Relaxed structures: I4/mcm SrS2(112) on F-43m InP(110)

1 cell of SrS2(112) on 2 of InP(110), with [11-1] along [001]; the film is strained by +2.2% and −3.5% in the plane and +0.1% along its normal. The learned potential PET-MAD placed the film on the substrate, for up to three pairs of terminations. DFT then relaxed up to 6 Å on each side of the interface, with the rest of the substrate held and the rest of the film rigid, and the same atoms of each slab alone.

The interface (22 In, 22 P, 28 S and 14 Sr atoms), relaxed in r2SCAN+rVV10:
86
Lattice="0 5.886 0 -8.3241 0 0 0 0 56" pbc="T T F"
P -6.245 4.235 7.329
P -2.083 4.235 7.329
In -4.165 5.468 7.99
In -0.003 5.468 7.99
In -6.24 2.93 9.549
In -2.079 2.93 9.549
P -8.322 1.466 9.649
P -4.16 1.466 9.649
P -6.242 4.383 11.683
P -2.08 4.383 11.683
In -8.322 5.865 11.743
In -4.16 5.865 11.743
P -4.162 1.472 13.789
P 0 1.472 13.789
In -6.243 2.943 13.789
In -2.081 2.943 13.789
In -4.162 0 15.87
In 0 0 15.87
P -6.243 4.415 15.87
P -2.081 4.415 15.87
P -4.162 1.472 17.951
P 0 1.472 17.951
In -6.243 2.943 17.951
In -2.081 2.943 17.951
In -4.162 0 20.032
In 0 0 20.032
P -6.243 4.415 20.032
P -2.081 4.415 20.032
P -4.162 1.472 22.113
P 0 1.472 22.113
In -6.243 2.943 22.113
In -2.081 2.943 22.113
P -6.248 4.428 24.183
P -2.086 4.398 24.203
In -4.154 5.879 24.185
In -0.018 5.88 24.185
P -4.168 1.511 26.247
P -0.013 1.511 26.247
In -6.252 2.97 26.269
In -2.091 2.993 26.344
In -8.284 5.821 28.199
In -4.229 5.825 28.202
P -6.256 4.229 28.434
P -2.095 4.37 28.458
S -2.107 1.514 30.204
S -7.321 0.808 30.657
S -5.213 0.812 30.658
Sr -4.134 3.604 30.788
Sr -0.075 3.6 30.788
S -2.106 5.803 31.602
S -6.27 4.159 32.897
Sr -4.188 0.389 33.641
Sr -0.027 0.384 33.642
S -3.161 3.314 33.673
S -1.054 3.312 33.675
S -6.269 2.566 34.286
S -2.107 0.863 35.822
S -7.323 0.036 36.5
S -5.223 0.075 36.501
Sr -4.195 3.008 36.499
Sr -0.026 2.994 36.503
S -2.114 5.138 37.18
S -6.269 3.447 38.683
S -3.161 2.62 39.361
S -1.06 2.659 39.362
Sr -4.188 5.578 39.364
Sr -0.033 5.592 39.36
S -6.276 1.836 40.041
S -2.107 0.145 41.545
Sr -4.195 2.29 42.221
Sr -0.026 2.276 42.226
S -7.323 5.205 42.222
S -5.223 5.243 42.223
S -2.114 4.42 42.902
S -6.275 2.771 44.381
S -3.161 1.933 45.076
S -1.065 1.927 45.077
Sr -4.193 4.891 45.094
Sr -0.033 4.886 45.098
S -6.272 1.182 45.773
S -2.115 5.271 47.332
Sr -4.165 1.686 47.851
Sr -0.065 1.68 47.852
S -7.33 4.586 47.95
S -5.221 4.587 47.944
S -2.112 3.649 48.681

The strained slab of I4/mcm SrS2(112) alone (28 S and 14 Sr atoms), relaxed in r2SCAN+rVV10:
42
Lattice="0 5.886 0 -8.3241 0 0 0 0 32" pbc="T T F"
S -2.117 1.657 6.714
S -7.337 0.695 7.434
S -5.218 0.704 7.43
Sr -4.178 3.601 7.51
Sr -0.053 3.594 7.512
S -2.114 5.881 8.03
S -6.278 4.102 9.59
Sr -4.191 0.4 10.251
Sr -0.036 0.395 10.254
S -3.167 3.357 10.289
S -1.062 3.354 10.293
S -6.275 2.514 10.979
S -2.112 0.866 12.459
S -7.327 0.04 13.137
S -5.227 0.078 13.137
Sr -4.2 3.011 13.136
Sr -0.031 2.997 13.14
S -2.118 5.141 13.816
S -6.274 3.45 15.32
S -3.165 2.624 15.998
S -1.065 2.662 15.998
Sr -4.193 5.582 16.001
Sr -0.038 5.595 15.997
S -6.28 1.839 16.678
S -2.112 0.148 18.181
Sr -4.2 2.293 18.858
Sr -0.031 2.28 18.863
S -7.327 5.208 18.859
S -5.227 5.246 18.86
S -2.118 4.424 19.539
S -6.28 2.774 21.018
S -3.166 1.937 21.713
S -1.07 1.93 21.713
Sr -4.198 4.894 21.731
Sr -0.038 4.889 21.735
S -6.277 1.185 22.41
S -2.12 5.275 23.969
Sr -4.169 1.689 24.487
Sr -0.07 1.684 24.489
S -7.335 4.589 24.586
S -5.226 4.59 24.581
S -2.116 3.652 25.317
